Relaxed structures from a DFT study of an adlayer of NO on Si-terminated Mo5Si3(110)

They can include metastable forms and reference structures, such as a clean host or a free molecule. Learned potentials proposed many of the starting structures, and made any amorphous part.

A slab (Mo30NOSi24), relaxed in rev-vdW-DF2 with the first 21 atoms held:
56
Lattice="10.0396 0 0 -0.743 10.012 0 0 0 22.5" pbc="T T F"
Si 9.141 0.834 6
Si 7.344 2.503 6
Si 5.547 4.172 6
Si 3.75 5.84 6
Si 1.953 7.509 6
Si 0.156 9.178 6
Mo 6.842 0.161 7.01
Mo 1.4 1.508 7.01
Mo 3.248 3.498 7.01
Mo 7.846 4.845 7.01
Mo -0.346 6.835 7.01
Mo 4.251 8.183 7.01
Si 4.121 0.834 7.129
Si 0.527 4.172 7.129
Si 6.973 7.509 7.129
Mo 8.93 2.409 8.058
Mo 5.758 2.597 8.058
Mo 5.335 5.746 8.058
Mo 2.164 5.935 8.058
Mo 1.741 9.083 8.058
Mo 8.61 9.272 8.058
Mo 5.011 0.009 9.424
Si 0.787 0.824 9.369
Si 7.478 0.837 9.379
Mo 3.251 1.643 9.424
Mo 1.423 3.34 9.409
Si 3.884 4.16 9.369
Si 7.22 4.188 9.374
Mo 7.865 6.68 9.449
Si 0.263 7.508 9.374
Si 3.624 7.499 9.379
Mo 6.093 8.326 9.418
Mo -0.334 4.971 9.576
Mo 8.974 2.466 10.729
Mo 5.784 2.597 10.71
Mo 5.331 5.748 10.735
Mo 2.111 5.886 10.729
Mo 1.743 9.058 10.71
Mo 8.607 9.277 10.735
Mo 6.835 0.155 11.72
Mo 1.431 1.456 11.72
Mo 3.302 3.472 11.72
Mo 4.256 8.19 11.721
Si 4.134 0.822 11.836
Mo 7.753 4.853 11.838
Mo -0.361 6.928 11.838
Si 6.92 7.558 11.793
Si 0.772 3.944 11.984
Si 9.153 0.868 12.736
Si 3.718 5.826 12.736
Si 7.363 2.48 12.755
Si 5.514 4.141 12.806
Si 1.977 7.492 12.755
Si 0.183 9.213 12.806
N 9.181 5.458 13.062
O 0.134 4.538 13.488

A slab (Mo30NOSi24), relaxed in rev-vdW-DF2 with the first 21 atoms held:
56
Lattice="10.0396 0 0 -0.743 10.012 0 0 0 22.5" pbc="T T F"
Si 9.141 0.834 6
Si 7.344 2.503 6
Si 5.547 4.172 6
Si 3.75 5.84 6
Si 1.953 7.509 6
Si 0.156 9.178 6
Mo 6.842 0.161 7.01
Mo 1.4 1.508 7.01
Mo 3.248 3.498 7.01
Mo 7.846 4.845 7.01
Mo -0.346 6.835 7.01
Mo 4.251 8.183 7.01
Si 4.121 0.834 7.129
Si 0.527 4.172 7.129
Si 6.973 7.509 7.129
Mo 8.93 2.409 8.058
Mo 5.758 2.597 8.058
Mo 5.335 5.746 8.058
Mo 2.164 5.935 8.058
Mo 1.741 9.083 8.058
Mo 8.61 9.272 8.058
Mo 5.002 -0.001 9.394
Si 0.784 0.845 9.377
Si 7.47 0.847 9.373
Si 3.862 4.159 9.384
Si 7.221 4.16 9.374
Mo -0.371 4.989 9.394
Mo 7.853 6.688 9.424
Si 0.292 7.512 9.373
Si 3.614 7.509 9.374
Mo 6.089 8.326 9.424
Mo 3.24 1.653 9.495
Mo 1.409 3.353 9.494
Mo 5.759 2.586 10.738
Mo 5.326 5.735 10.7
Mo 2.153 5.934 10.738
Mo 8.595 9.256 10.696
Mo 8.991 2.387 10.79
Mo 1.715 9.143 10.79
Mo 6.849 0.136 11.704
Mo 7.826 4.839 11.715
Mo -0.371 6.84 11.704
Mo 4.247 8.163 11.715
Si 4.268 0.715 11.762
Si 0.397 4.309 11.761
Si 6.962 7.497 11.841
Mo 1.282 1.38 11.886
Mo 3.305 3.56 11.906
Si 9.045 0.731 12.843
Si 7.344 2.491 12.759
Si 5.601 4.202 12.791
Si 3.776 5.897 12.791
Si 1.941 7.508 12.759
Si 0.06 9.074 12.843
N 2.444 2.634 13.252
O 1.743 1.88 13.975

A slab (Mo30NOSi24), relaxed in rev-vdW-DF2 with the first 21 atoms held:
56
Lattice="10.0396 0 0 -0.743 10.012 0 0 0 22.5" pbc="T T F"
Si 9.141 0.834 6
Si 7.344 2.503 6
Si 5.547 4.172 6
Si 3.75 5.84 6
Si 1.953 7.509 6
Si 0.156 9.178 6
Mo 6.842 0.161 7.01
Mo 1.4 1.508 7.01
Mo 3.248 3.498 7.01
Mo 7.846 4.845 7.01
Mo -0.346 6.835 7.01
Mo 4.251 8.183 7.01
Si 4.121 0.834 7.129
Si 0.527 4.172 7.129
Si 6.973 7.509 7.129
Mo 8.93 2.409 8.058
Mo 5.758 2.597 8.058
Mo 5.335 5.746 8.058
Mo 2.164 5.935 8.058
Mo 1.741 9.083 8.058
Mo 8.61 9.272 8.058
Mo 4.993 0.023 9.433
Si 0.776 0.84 9.37
Si 7.462 0.84 9.38
Si 3.853 4.165 9.382
Si 7.213 4.179 9.374
Mo -0.366 5.007 9.408
Mo 7.851 6.698 9.426
Si 0.28 7.509 9.377
Si 3.621 7.502 9.379
Mo 6.081 8.335 9.426
Mo 3.227 1.667 9.465
Mo 1.395 3.369 9.488
Mo 8.949 2.455 10.721
Mo 5.725 2.607 10.736
Mo 5.336 5.739 10.7
Mo 2.156 5.884 10.748
Mo 1.759 9.085 10.719
Mo 8.608 9.269 10.713
Mo 6.826 0.158 11.725
Mo 7.862 4.865 11.728
Mo -0.35 6.842 11.735
Mo 4.269 8.224 11.718
Si 4.119 0.833 11.838
Mo 1.347 1.411 11.778
Si 6.973 7.512 11.832
Mo 3.321 3.549 11.898
Si 0.436 4.29 11.915
Si 9.096 0.821 12.743
Si 7.349 2.496 12.729
Si 1.961 7.5 12.733
Si 5.614 4.229 12.809
Si 3.817 5.939 12.766
Si 0.145 9.148 12.792
N 1.48 3.127 12.924
O 2.511 3.396 13.779

A slab (Mo30N4O4Si24), relaxed in rev-vdW-DF2 with the first 21 atoms held:
62
Lattice="10.0396 0 0 -0.743 10.012 0 0 0 22.5" pbc="T T F"
Si 9.141 0.834 6
Si 7.344 2.503 6
Si 5.547 4.172 6
Si 3.75 5.84 6
Si 1.953 7.509 6
Si 0.156 9.178 6
Mo 6.842 0.161 7.01
Mo 1.4 1.508 7.01
Mo 3.248 3.498 7.01
Mo 7.846 4.845 7.01
Mo -0.346 6.835 7.01
Mo 4.251 8.183 7.01
Si 4.121 0.834 7.129
Si 0.527 4.172 7.129
Si 6.973 7.509 7.129
Mo 8.93 2.409 8.058
Mo 5.758 2.597 8.058
Mo 5.335 5.746 8.058
Mo 2.164 5.935 8.058
Mo 1.741 9.083 8.058
Mo 8.61 9.272 8.058
Si 0.78 0.833 9.385
Si 7.459 0.822 9.406
Mo 3.239 1.654 9.416
Mo 1.437 3.334 9.42
Si 3.887 4.173 9.4
Si 7.197 4.189 9.382
Mo 7.87 6.681 9.426
Si 0.287 7.498 9.391
Si 3.623 7.491 9.391
Mo 6.086 8.329 9.415
Mo 4.27 10.003 9.385
Mo -0.351 4.979 9.534
Mo 8.942 2.422 10.739
Mo 5.8 2.583 10.758
Mo 5.329 5.747 10.791
Mo 2.172 5.913 10.811
Mo 1.716 9.092 10.755
Mo 8.596 9.32 10.754
Si 4.201 0.756 11.674
Si 6.947 7.52 11.734
Si 0.664 4.084 11.834
Mo 7.77 4.868 11.821
Mo -0.423 6.931 11.84
Mo 4.207 8.182 11.8
Mo 1.442 1.495 11.851
Mo 3.29 3.392 11.853
Mo 6.815 0.1 12.018
Si 9.184 0.926 12.796
Si 7.418 2.54 12.806
Si 5.562 4.079 12.818
Si 3.743 5.674 12.795
Si 1.841 7.526 12.754
Si 0.119 9.213 12.827
N 9.185 5.443 13.073
N 2.373 2.436 13.403
O 0.153 4.497 13.44
N 3.341 7.838 13.672
N 5.752 9.681 13.791
O 3.726 6.501 14.265
O 2.385 2.418 14.61
O 5.55 9.435 14.916

A slab (Mo30N4O4Si24), relaxed in rev-vdW-DF2 with the first 21 atoms held:
62
Lattice="10.0396 0 0 -0.743 10.012 0 0 0 22.5" pbc="T T F"
Si 9.141 0.834 6
Si 7.344 2.503 6
Si 5.547 4.172 6
Si 3.75 5.84 6
Si 1.953 7.509 6
Si 0.156 9.178 6
Mo 6.842 0.161 7.01
Mo 1.4 1.508 7.01
Mo 3.248 3.498 7.01
Mo 7.846 4.845 7.01
Mo -0.346 6.835 7.01
Mo 4.251 8.183 7.01
Si 4.121 0.834 7.129
Si 0.527 4.172 7.129
Si 6.973 7.509 7.129
Mo 8.93 2.409 8.058
Mo 5.758 2.597 8.058
Mo 5.335 5.746 8.058
Mo 2.164 5.935 8.058
Mo 1.741 9.083 8.058
Mo 8.61 9.272 8.058
Si 7.464 0.844 9.4
Si 0.756 0.852 9.378
Mo 3.214 1.682 9.4
Si 3.881 4.169 9.367
Si 7.21 4.161 9.371
Mo 9.657 5.02 9.398
Si 0.279 7.512 9.367
Si 3.635 7.513 9.364
Mo 6.066 8.362 9.412
Mo 4.98 0.037 9.495
Mo 1.389 3.381 9.53
Mo 7.83 6.715 9.536
Mo 5.336 5.75 10.713
Mo 2.178 5.948 10.717
Mo 1.761 9.092 10.71
Mo 8.64 9.25 10.741
Mo 8.891 2.418 10.795
Mo 5.731 2.607 10.771
Si 4.008 0.989 11.839
Mo 1.445 1.475 11.795
Mo 3.3 3.549 11.807
Mo 7.831 4.866 11.786
Mo -0.268 6.861 11.805
Mo 4.231 8.148 11.802
Mo 6.918 0.172 11.881
Si 0.352 4.293 11.852
Si 6.829 7.666 11.878
Si 9.298 0.836 12.748
Si 7.294 2.603 12.803
Si 5.55 4.257 12.787
Si 3.744 5.861 12.792
Si 1.97 7.504 12.793
Si 0.228 9.18 12.777
N 4.605 9.63 13.005
N 1.904 2.941 13.058
N 8.361 6.272 13.071
O 0.901 3.877 13.447
O 4.383 0.542 13.474
O 7.355 7.194 13.468
N 7.895 0.558 13.766
O 7.514 1.921 14.32

A slab (Mo30N4O4Si24), relaxed in rev-vdW-DF2 with the first 21 atoms held:
62
Lattice="10.0396 0 0 -0.743 10.012 0 0 0 22.5" pbc="T T F"
Si 9.141 0.834 6
Si 7.344 2.503 6
Si 5.547 4.172 6
Si 3.75 5.84 6
Si 1.953 7.509 6
Si 0.156 9.178 6
Mo 6.842 0.161 7.01
Mo 1.4 1.508 7.01
Mo 3.248 3.498 7.01
Mo 7.846 4.845 7.01
Mo -0.346 6.835 7.01
Mo 4.251 8.183 7.01
Si 4.121 0.834 7.129
Si 0.527 4.172 7.129
Si 6.973 7.509 7.129
Mo 8.93 2.409 8.058
Mo 5.758 2.597 8.058
Mo 5.335 5.746 8.058
Mo 2.164 5.935 8.058
Mo 1.741 9.083 8.058
Mo 8.61 9.272 8.058
Si 0.767 0.821 9.391
Si 7.48 0.81 9.422
Mo 3.25 1.638 9.382
Mo 1.427 3.338 9.404
Si 3.889 4.18 9.369
Si 7.202 4.182 9.371
Mo 7.864 6.677 9.414
Si 0.286 7.517 9.389
Si 3.615 7.485 9.391
Mo 6.084 8.326 9.41
Mo 4.265 9.997 9.422
Mo -0.342 4.975 9.566
Mo 5.799 2.546 10.736
Mo 8.941 2.469 10.745
Mo 5.322 5.743 10.798
Mo 2.151 5.89 10.799
Mo 1.756 9.085 10.782
Mo 8.61 9.293 10.841
Mo 3.282 3.382 11.667
Si 6.942 7.517 11.722
Si 4.088 0.827 11.777
Mo 1.445 1.511 11.781
Mo 7.731 4.865 11.803
Mo -0.426 6.823 11.813
Mo 4.218 8.152 11.801
Mo 6.746 0.086 12.03
Si 0.756 3.993 11.974
Si 9.096 0.952 12.738
Si 1.858 7.447 12.737
Si 7.36 2.55 12.793
Si 5.5 4.036 12.8
Si 3.73 5.627 12.777
Si 0.16 9.086 12.785
N 9.133 5.404 13.089
O 0.084 4.488 13.505
N 0.548 1.178 13.68
N 3.346 7.783 13.667
N 5.674 9.705 13.812
O 3.718 6.436 14.254
O 0.118 9.831 14.285
O 5.456 9.485 14.939

A slab (Mo30N4O4Si24), relaxed in rev-vdW-DF2 with the first 21 atoms held:
62
Lattice="10.0396 0 0 -0.743 10.012 0 0 0 22.5" pbc="T T F"
Si 9.141 0.834 6
Si 7.344 2.503 6
Si 5.547 4.172 6
Si 3.75 5.84 6
Si 1.953 7.509 6
Si 0.156 9.178 6
Mo 6.842 0.161 7.01
Mo 1.4 1.508 7.01
Mo 3.248 3.498 7.01
Mo 7.846 4.845 7.01
Mo -0.346 6.835 7.01
Mo 4.251 8.183 7.01
Si 4.121 0.834 7.129
Si 0.527 4.172 7.129
Si 6.973 7.509 7.129
Mo 8.93 2.409 8.058
Mo 5.758 2.597 8.058
Mo 5.335 5.746 8.058
Mo 2.164 5.935 8.058
Mo 1.741 9.083 8.058
Mo 8.61 9.272 8.058
Mo 5.007 0.001 9.421
Si 0.774 0.841 9.403
Si 7.45 0.838 9.411
Mo 3.222 1.666 9.416
Mo 1.415 3.342 9.428
Si 3.886 4.175 9.416
Si 7.216 4.168 9.446
Mo 9.663 4.999 9.414
Mo 7.866 6.683 9.397
Si 0.284 7.497 9.393
Si 3.638 7.495 9.408
Mo 6.067 8.334 9.412
Mo 8.617 9.278 10.747
Mo 8.93 2.385 10.77
Mo 5.748 2.604 10.836
Mo 5.34 5.746 10.823
Mo 2.164 5.946 10.754
Mo 1.728 9.07 10.76
Si 4.109 0.835 11.665
Si 0.475 4.196 11.684
Si 6.985 7.485 11.655
Mo 6.83 0.061 11.901
Mo 1.399 1.499 11.906
Mo 3.156 3.485 11.882
Mo -0.342 6.865 11.881
Mo 4.232 8.181 11.905
Mo 7.907 4.884 11.972
Si 9.138 0.775 12.801
Si 7.358 2.356 12.768
Si 5.401 4.154 12.833
Si 3.688 5.826 12.806
Si 1.944 7.511 12.82
Si 0.167 9.181 12.811
N 2.279 2.501 13.438
N 8.677 6.115 13.439
N 5.15 9.139 13.447
N 7.562 3.745 13.817
O 6.164 4.069 14.324
O 2.288 2.506 14.646
O 8.554 6.249 14.626
O 5.138 9.15 14.655

A slab (Mo30N5O5Si24), relaxed in rev-vdW-DF2 with the first 21 atoms held:
64
Lattice="10.0396 0 0 -0.743 10.012 0 0 0 22.5" pbc="T T F"
Si 9.141 0.834 6
Si 7.344 2.503 6
Si 5.547 4.172 6
Si 3.75 5.84 6
Si 1.953 7.509 6
Si 0.156 9.178 6
Mo 6.842 0.161 7.01
Mo 1.4 1.508 7.01
Mo 3.248 3.498 7.01
Mo 7.846 4.845 7.01
Mo -0.346 6.835 7.01
Mo 4.251 8.183 7.01
Si 4.121 0.834 7.129
Si 0.527 4.172 7.129
Si 6.973 7.509 7.129
Mo 8.93 2.409 8.058
Mo 5.758 2.597 8.058
Mo 5.335 5.746 8.058
Mo 2.164 5.935 8.058
Mo 1.741 9.083 8.058
Mo 8.61 9.272 8.058
Si 0.766 0.831 9.428
Si 7.47 0.812 9.416
Mo 3.24 1.647 9.402
Mo 1.434 3.325 9.418
Si 3.88 4.174 9.383
Si 7.202 4.181 9.372
Mo 7.865 6.674 9.41
Si 0.295 7.508 9.39
Si 3.605 7.496 9.39
Mo 6.078 8.323 9.418
Mo 4.27 9.997 9.381
Mo -0.347 4.978 9.538
Mo 5.79 2.575 10.745
Mo 8.926 2.437 10.76
Mo 5.321 5.737 10.793
Mo 2.181 5.899 10.807
Mo 1.732 9.093 10.794
Mo 8.604 9.284 10.828
Si 4.171 0.752 11.674
Si 6.951 7.505 11.722
Mo 3.305 3.395 11.823
Mo 7.76 4.864 11.797
Mo -0.411 6.837 11.805
Mo 4.203 8.145 11.797
Mo 1.444 1.504 11.926
Si 0.671 4.048 11.859
Mo 6.734 0.09 12.025
Si 9.043 0.896 12.735
Si 7.341 2.543 12.795
Si 5.556 4.081 12.814
Si 3.75 5.656 12.805
Si 1.854 7.461 12.755
Si 0.134 9.094 12.817
N 9.165 5.406 13.082
N 2.605 2.381 13.406
O 0.134 4.473 13.458
N 3.353 7.799 13.674
N 0.338 1.097 13.846
N 5.728 9.666 13.81
O 3.743 6.468 14.279
O -0.061 9.707 14.355
O 2.73 2.301 14.596
O 5.54 9.422 14.935

A slab (Mo30N5O5Si24), relaxed in rev-vdW-DF2 with the first 21 atoms held:
64
Lattice="10.0396 0 0 -0.743 10.012 0 0 0 22.5" pbc="T T F"
Si 9.141 0.834 6
Si 7.344 2.503 6
Si 5.547 4.172 6
Si 3.75 5.84 6
Si 1.953 7.509 6
Si 0.156 9.178 6
Mo 6.842 0.161 7.01
Mo 1.4 1.508 7.01
Mo 3.248 3.498 7.01
Mo 7.846 4.845 7.01
Mo -0.346 6.835 7.01
Mo 4.251 8.183 7.01
Si 4.121 0.834 7.129
Si 0.527 4.172 7.129
Si 6.973 7.509 7.129
Mo 8.93 2.409 8.058
Mo 5.758 2.597 8.058
Mo 5.335 5.746 8.058
Mo 2.164 5.935 8.058
Mo 1.741 9.083 8.058
Mo 8.61 9.272 8.058
Mo 5.007 0.006 9.402
Si 0.782 0.823 9.399
Si 7.458 0.83 9.392
Mo 3.212 1.659 9.408
Mo 1.407 3.339 9.429
Si 3.868 4.186 9.416
Si 7.213 4.173 9.439
Mo 9.661 4.999 9.41
Mo 7.859 6.686 9.41
Si 0.303 7.504 9.398
Si 3.629 7.487 9.447
Mo 6.059 8.328 9.404
Mo 8.608 9.278 10.739
Mo 8.926 2.379 10.766
Mo 5.745 2.604 10.817
Mo 5.349 5.73 10.833
Mo 2.147 5.943 10.831
Mo 1.742 9.082 10.821
Si 4.122 0.816 11.655
Si 0.463 4.197 11.681
Si 6.926 7.51 11.677
Mo -0.426 6.861 11.843
Mo 6.846 0.105 11.86
Mo 1.377 1.496 11.885
Mo 3.165 3.416 11.866
Mo 7.885 4.857 11.958
Mo 4.278 8.201 11.965
Si 9.134 0.779 12.809
Si 7.367 2.359 12.759
Si 5.408 4.089 12.837
Si 3.702 5.694 12.782
Si 1.799 7.498 12.838
Si 0.103 9.174 12.806
N 2.26 2.472 13.431
N 8.63 6.109 13.422
N 5.061 9.424 13.429
N 7.562 3.732 13.823
N 3.914 7.084 13.829
O 6.154 4.009 14.335
O 2.517 7.413 14.345
O 2.248 2.484 14.637
O 8.515 6.241 14.608
O 4.936 9.574 14.613

A slab (Mo30N5O5Si24), relaxed in rev-vdW-DF2 with the first 21 atoms held:
64
Lattice="10.0396 0 0 -0.743 10.012 0 0 0 22.5" pbc="T T F"
Si 9.141 0.834 6
Si 7.344 2.503 6
Si 5.547 4.172 6
Si 3.75 5.84 6
Si 1.953 7.509 6
Si 0.156 9.178 6
Mo 6.842 0.161 7.01
Mo 1.4 1.508 7.01
Mo 3.248 3.498 7.01
Mo 7.846 4.845 7.01
Mo -0.346 6.835 7.01
Mo 4.251 8.183 7.01
Si 4.121 0.834 7.129
Si 0.527 4.172 7.129
Si 6.973 7.509 7.129
Mo 8.93 2.409 8.058
Mo 5.758 2.597 8.058
Mo 5.335 5.746 8.058
Mo 2.164 5.935 8.058
Mo 1.741 9.083 8.058
Mo 8.61 9.272 8.058
Si 0.775 0.829 9.379
Si 7.454 0.829 9.412
Mo 3.241 1.653 9.412
Mo 1.434 3.332 9.42
Si 3.889 4.176 9.406
Si 7.185 4.17 9.371
Mo 7.86 6.673 9.42
Si 0.277 7.5 9.39
Si 3.62 7.487 9.394
Mo 6.086 8.328 9.401
Mo 4.275 10.002 9.39
Mo -0.363 4.972 9.525
Mo 8.968 2.381 10.741
Mo 5.798 2.594 10.822
Mo 5.303 5.772 10.802
Mo 2.156 5.91 10.82
Mo 1.713 9.084 10.76
Mo 8.597 9.311 10.763
Si 4.199 0.759 11.67
Si 6.934 7.512 11.736
Mo 1.449 1.486 11.826
Mo 3.262 3.399 11.838
Si 0.629 4.08 11.837
Mo 7.766 4.851 11.777
Mo -0.43 6.917 11.832
Mo 4.202 8.18 11.805
Mo 6.809 0.062 12.009
Si 9.195 0.888 12.833
Si 7.453 2.5 12.809
Si 5.51 4.095 12.838
Si 3.704 5.659 12.819
Si 1.832 7.529 12.764
Si 0.118 9.199 12.835
N 9.152 5.426 13.057
N 2.349 2.423 13.391
O 0.118 4.485 13.449
N 3.341 7.837 13.671
N 5.703 9.791 13.803
N 6.469 3.254 14.196
O 3.705 6.502 14.279
O 2.373 2.403 14.598
O 5.466 9.603 14.932
O 6.573 3.324 15.414

A slab (Mo30N6O6Si24), relaxed in rev-vdW-DF2 with the first 21 atoms held:
66
Lattice="10.0396 0 0 -0.743 10.012 0 0 0 22.5" pbc="T T F"
Si 9.141 0.834 6
Si 7.344 2.503 6
Si 5.547 4.172 6
Si 3.75 5.84 6
Si 1.953 7.509 6
Si 0.156 9.178 6
Mo 6.842 0.161 7.01
Mo 1.4 1.508 7.01
Mo 3.248 3.498 7.01
Mo 7.846 4.845 7.01
Mo -0.346 6.835 7.01
Mo 4.251 8.183 7.01
Si 4.121 0.834 7.129
Si 0.527 4.172 7.129
Si 6.973 7.509 7.129
Mo 8.93 2.409 8.058
Mo 5.758 2.597 8.058
Mo 5.335 5.746 8.058
Mo 2.164 5.935 8.058
Mo 1.741 9.083 8.058
Mo 8.61 9.272 8.058
Mo 5.002 0.007 9.413
Si 0.774 0.818 9.439
Si 7.472 0.841 9.398
Mo 3.206 1.655 9.397
Mo 1.407 3.345 9.413
Si 3.878 4.178 9.398
Si 7.22 4.156 9.439
Mo 9.652 4.992 9.397
Mo 7.853 6.682 9.413
Si 0.284 7.516 9.398
Si 3.625 7.493 9.439
Mo 6.057 8.329 9.397
Mo 8.94 2.392 10.825
Mo 5.737 2.605 10.811
Mo 5.346 5.73 10.825
Mo 2.143 5.942 10.811
Mo 1.752 9.067 10.826
Mo 8.588 9.28 10.81
Si 4.064 0.842 11.671
Si 0.469 4.179 11.671
Si 6.915 7.516 11.671
Mo 6.769 0.117 11.832
Mo 3.175 3.454 11.832
Mo -0.42 6.791 11.832
Mo 1.414 1.512 11.952
Mo 7.859 4.849 11.951
Mo 4.265 8.187 11.952
Si 8.997 0.764 12.832
Si 7.303 2.366 12.763
Si 5.403 4.101 12.832
Si 3.709 5.703 12.763
Si 1.809 7.438 12.832
Si 0.114 9.04 12.763
N 2.174 2.744 13.419
N 8.62 6.08 13.419
N 5.025 9.419 13.419
N 1.054 0.401 13.829
N 7.5 3.739 13.829
N 3.906 7.076 13.829
O 9.687 0.688 14.35
O 6.094 4.026 14.35
O 2.5 7.364 14.349
O 2.059 2.885 14.603
O 8.505 6.221 14.603
O 4.91 9.561 14.602

A slab (Mo30N6O6Si24), relaxed in rev-vdW-DF2 with the first 21 atoms held:
66
Lattice="10.0396 0 0 -0.743 10.012 0 0 0 22.5" pbc="T T F"
Si 9.141 0.834 6
Si 7.344 2.503 6
Si 5.547 4.172 6
Si 3.75 5.84 6
Si 1.953 7.509 6
Si 0.156 9.178 6
Mo 6.842 0.161 7.01
Mo 1.4 1.508 7.01
Mo 3.248 3.498 7.01
Mo 7.846 4.845 7.01
Mo -0.346 6.835 7.01
Mo 4.251 8.183 7.01
Si 4.121 0.834 7.129
Si 0.527 4.172 7.129
Si 6.973 7.509 7.129
Mo 8.93 2.409 8.058
Mo 5.758 2.597 8.058
Mo 5.335 5.746 8.058
Mo 2.164 5.935 8.058
Mo 1.741 9.083 8.058
Mo 8.61 9.272 8.058
Mo 5.013 0.003 9.416
Si 0.773 0.82 9.433
Si 7.471 0.849 9.397
Mo 3.208 1.659 9.409
Mo 1.414 3.349 9.41
Si 7.207 4.148 9.384
Si 3.887 4.171 9.394
Mo 9.652 4.995 9.398
Mo 7.851 6.678 9.399
Si 0.265 7.512 9.425
Si 3.63 7.498 9.43
Mo 6.069 8.335 9.429
Mo 8.962 2.394 10.806
Mo 5.749 2.606 10.825
Mo 5.339 5.749 10.811
Mo 2.142 5.946 10.799
Mo 1.756 9.069 10.822
Mo 8.588 9.273 10.823
Si 4.079 0.837 11.674
Si 0.458 4.202 11.685
Si 6.994 7.445 11.718
Mo 6.783 0.154 11.835
Mo 3.171 3.457 11.833
Mo 7.809 4.78 11.789
Mo 1.413 1.526 11.938
Mo 4.31 8.204 11.945
Mo -0.455 6.729 12.039
Si 3.699 5.717 12.748
Si 0.131 9.082 12.724
Si 9.026 0.784 12.827
Si 7.36 2.424 12.778
Si 5.388 4.123 12.814
Si 1.89 7.471 12.786
N 2.19 2.74 13.421
N 5.144 9.345 13.426
N 7.555 3.943 13.691
N 1.061 0.393 13.849
N 9.364 6.397 13.85
N 3.879 7.081 13.834
O 6.185 4.172 14.293
O 2.444 7.352 14.347
O 9.693 0.686 14.357
O 2.084 2.87 14.608
O 5.104 9.447 14.62
O 9.227 6.165 14.982

A slab (Mo30N6O6Si24), relaxed in rev-vdW-DF2 with the first 21 atoms held:
66
Lattice="10.0396 0 0 -0.743 10.012 0 0 0 22.5" pbc="T T F"
Si 9.141 0.834 6
Si 7.344 2.503 6
Si 5.547 4.172 6
Si 3.75 5.84 6
Si 1.953 7.509 6
Si 0.156 9.178 6
Mo 6.842 0.161 7.01
Mo 1.4 1.508 7.01
Mo 3.248 3.498 7.01
Mo 7.846 4.845 7.01
Mo -0.346 6.835 7.01
Mo 4.251 8.183 7.01
Si 4.121 0.834 7.129
Si 0.527 4.172 7.129
Si 6.973 7.509 7.129
Mo 8.93 2.409 8.058
Mo 5.758 2.597 8.058
Mo 5.335 5.746 8.058
Mo 2.164 5.935 8.058
Mo 1.741 9.083 8.058
Mo 8.61 9.272 8.058
Mo 5.008 0.02 9.399
Si 0.756 0.811 9.398
Si 7.464 0.837 9.426
Mo 3.213 1.666 9.401
Mo 1.397 3.342 9.423
Si 3.837 4.17 9.42
Si 7.197 4.153 9.356
Mo 9.661 5.005 9.427
Si 0.271 7.514 9.401
Si 3.593 7.504 9.386
Mo 6.062 8.354 9.395
Mo 7.848 6.702 9.46
Mo 5.313 5.768 10.719
Mo 8.954 2.4 10.78
Mo 5.742 2.608 10.813
Mo 1.758 9.081 10.777
Mo 8.581 9.269 10.839
Mo 2.155 5.929 10.859
Si 4.105 0.818 11.71
Mo 7.82 4.786 11.697
Mo 1.43 1.508 11.786
Si 0.469 4.182 11.769
Si 6.899 7.546 11.828
Mo 4.255 8.137 11.779
Mo -0.388 6.806 11.893
Mo 6.721 0.095 12.027
Mo 3.151 3.4 12.026
Si 0.175 9.157 12.728
Si 9.031 0.837 12.777
Si 7.314 2.509 12.782
Si 5.55 4.216 12.771
Si 3.819 5.784 12.77
Si 1.869 7.516 12.797
N 7.85 6.427 12.973
N 1.095 0.635 13.682
N 3.999 7.298 13.696
N 2.883 3.022 13.823
O 8.892 6.716 13.802
N 5.629 9.831 13.828
N 6.403 3.342 14.165
O 9.75 0.865 14.289
O 2.617 7.543 14.297
O 2.706 2.758 14.948
O 5.408 9.637 14.958
O 6.468 3.423 15.387

A slab (Mo30N6O6Si24), relaxed in rev-vdW-DF2 with the first 21 atoms held:
66
Lattice="10.0396 0 0 -0.743 10.012 0 0 0 22.5" pbc="T T F"
Si 9.141 0.834 6
Si 7.344 2.503 6
Si 5.547 4.172 6
Si 3.75 5.84 6
Si 1.953 7.509 6
Si 0.156 9.178 6
Mo 6.842 0.161 7.01
Mo 1.4 1.508 7.01
Mo 3.248 3.498 7.01
Mo 7.846 4.845 7.01
Mo -0.346 6.835 7.01
Mo 4.251 8.183 7.01
Si 4.121 0.834 7.129
Si 0.527 4.172 7.129
Si 6.973 7.509 7.129
Mo 8.93 2.409 8.058
Mo 5.758 2.597 8.058
Mo 5.335 5.746 8.058
Mo 2.164 5.935 8.058
Mo 1.741 9.083 8.058
Mo 8.61 9.272 8.058
Mo 5.003 0.005 9.409
Si 0.779 0.832 9.427
Si 7.465 0.823 9.389
Mo 3.209 1.66 9.403
Mo 1.412 3.353 9.393
Si 3.869 4.168 9.428
Si 7.21 4.169 9.427
Mo 9.661 4.993 9.414
Mo 7.866 6.676 9.416
Si 0.288 7.513 9.388
Si 3.625 7.491 9.431
Mo 6.056 8.332 9.414
Mo 8.934 2.394 10.766
Mo 5.734 2.6 10.811
Mo 5.351 5.73 10.819
Mo 2.151 5.929 10.815
Mo 1.748 9.075 10.807
Mo 8.602 9.275 10.821
Si 4.049 0.858 11.676
Si 0.54 4.112 11.691
Si 6.929 7.498 11.67
Mo -0.399 6.784 11.82
Mo 6.757 0.101 11.855
Mo 1.366 1.444 11.907
Mo 7.9 4.849 11.941
Mo 4.253 8.196 11.947
Mo 3.125 3.372 12.046
Si 7.313 2.384 12.733
Si 3.722 5.727 12.724
Si 8.976 0.761 12.767
Si 5.477 4.127 12.789
Si 1.841 7.447 12.813
Si 0.093 9.014 12.79
N 8.71 6.015 13.416
N 5.032 9.382 13.433
N 1.382 0.432 13.72
O 0.212 1.352 13.829
N 7.49 3.729 13.841
N 3.891 7.054 13.849
N 2.865 3.043 13.852
O 6.053 3.996 14.343
O 2.475 7.326 14.354
O 8.65 6.138 14.608
O 4.947 9.514 14.623
O 2.703 2.818 14.984
